Relaxed structures: Fm-3m Co(111) on Fm-3m ThGe(100)

10 cells of Co(111) on 3 of ThGe(100), with [1-21] along [011]; the film is strained by +4.1% and +0.1% in the plane and −2.3% along its normal. The learned potential PET-MAD placed the film on the substrate, for up to three pairs of terminations. DFT then relaxed up to 6 Å on each side of the interface, with the rest of the substrate held and the rest of the film rigid, and the same atoms of each slab alone.

The interface (Co60Ge12Th12), relaxed in r2SCAN+rVV10:
84
Lattice="4.2951 0 0 0 12.8853 0 0 0 34.56" pbc="T T F"
Ge 0.007 0 6.691
Ge 0.007 4.295 6.691
Ge 0.007 8.59 6.691
Th 2.153 2.148 6.859
Th 2.153 6.444 6.859
Th 2.153 10.739 6.859
Th 0.002 0.004 9.809
Ge 2.146 2.153 9.791
Th 0.002 4.299 9.809
Ge 2.146 6.448 9.791
Th 0.002 8.595 9.809
Ge 2.146 10.743 9.791
Ge 4.273 0.005 12.748
Ge 4.273 4.295 12.747
Ge 4.273 8.592 12.745
Th 2.128 2.15 12.815
Th 2.119 6.446 12.815
Th 2.119 10.739 12.816
Th 4.239 4.299 15.672
Th 4.22 8.59 15.675
Th 4.241 12.88 15.674
Ge 2.144 2.148 15.975
Ge 2.053 6.438 15.967
Ge 2.057 10.739 15.963
Co 3.09 0.902 18.096
Co 0.921 2.159 18.093
Co 3.09 3.414 18.096
Co 1.047 4.792 18.13
Co 3.185 6.038 18.09
Co 1.003 7.303 18.086
Co 0.999 9.902 18.085
Co 3.18 11.167 18.089
Co 1.044 12.415 18.135
Co 3.103 8.604 18.161
Co 0.308 0.86 20.042
Co 0.309 3.461 20.04
Co 0.323 8.602 20.043
Co 2.439 2.159 20.075
Co 2.485 4.736 20.076
Co 0.317 6.026 20.075
Co 2.464 7.292 20.083
Co 2.462 9.913 20.084
Co 0.315 11.178 20.076
Co 2.484 12.468 20.077
Co 1.79 0.868 22.069
Co 3.944 2.16 22.061
Co 1.79 3.451 22.068
Co 3.943 4.734 22.073
Co 1.792 6.021 22.071
Co 3.943 7.318 22.069
Co 1.794 8.602 22.072
Co 3.943 9.886 22.069
Co 1.791 11.183 22.071
Co 3.942 12.47 22.074
Co 3.284 0.871 24.065
Co 1.137 2.159 24.065
Co 3.284 3.448 24.065
Co 1.137 4.737 24.065
Co 3.284 6.025 24.065
Co 1.137 7.314 24.065
Co 3.284 8.602 24.065
Co 1.137 9.891 24.065
Co 3.284 11.179 24.065
Co 1.137 12.468 24.065
Co 0.421 0.871 26.041
Co 2.569 2.159 26.041
Co 0.421 3.448 26.041
Co 2.569 4.737 26.041
Co 0.421 6.025 26.041
Co 2.569 7.314 26.041
Co 0.421 8.602 26.041
Co 2.569 9.891 26.041
Co 0.421 11.179 26.041
Co 2.569 12.468 26.041
Co 1.853 0.871 28.016
Co 4 2.159 28.016
Co 1.853 3.448 28.016
Co 4 4.737 28.016
Co 1.853 6.025 28.016
Co 4 7.314 28.016
Co 1.853 8.602 28.016
Co 4 9.891 28.016
Co 1.853 11.179 28.016
Co 4 12.468 28.016

The strained slab of Fm-3m Co(111) alone (Co60), relaxed in r2SCAN+rVV10:
60
Lattice="4.2951 0 0 0 12.8853 0 0 0 23.04" pbc="T T F"
Co 3.114 0.871 6.589
Co 0.967 2.159 6.589
Co 3.114 3.448 6.589
Co 0.967 4.736 6.589
Co 3.114 6.025 6.589
Co 0.967 7.314 6.589
Co 3.114 8.602 6.589
Co 0.967 9.89 6.589
Co 3.114 11.179 6.589
Co 0.967 12.468 6.589
Co 0.27 0.871 8.501
Co 2.418 2.159 8.501
Co 0.27 3.448 8.501
Co 2.418 4.736 8.501
Co 0.27 6.025 8.501
Co 2.418 7.314 8.501
Co 0.27 8.602 8.501
Co 2.418 9.891 8.501
Co 0.27 11.179 8.501
Co 2.418 12.468 8.501
Co 1.718 0.871 10.521
Co 3.866 2.159 10.521
Co 1.718 3.448 10.521
Co 3.866 4.736 10.521
Co 1.718 6.025 10.521
Co 3.866 7.314 10.521
Co 1.718 8.602 10.521
Co 3.866 9.89 10.521
Co 1.718 11.179 10.521
Co 3.866 12.468 10.521
Co 3.166 0.871 12.508
Co 1.018 2.159 12.508
Co 3.166 3.448 12.508
Co 1.018 4.736 12.508
Co 3.166 6.025 12.508
Co 1.018 7.314 12.508
Co 3.166 8.602 12.508
Co 1.018 9.89 12.508
Co 3.166 11.179 12.508
Co 1.018 12.468 12.508
Co 0.302 0.871 14.483
Co 2.45 2.159 14.483
Co 0.302 3.448 14.483
Co 2.45 4.736 14.483
Co 0.302 6.025 14.483
Co 2.45 7.314 14.483
Co 0.302 8.602 14.483
Co 2.45 9.89 14.483
Co 0.302 11.179 14.483
Co 2.45 12.468 14.483
Co 1.734 0.871 16.459
Co 3.881 2.159 16.459
Co 1.734 3.448 16.459
Co 3.881 4.736 16.459
Co 1.734 6.025 16.459
Co 3.881 7.314 16.459
Co 1.734 8.602 16.459
Co 3.881 9.89 16.459
Co 1.734 11.179 16.459
Co 3.881 12.468 16.459
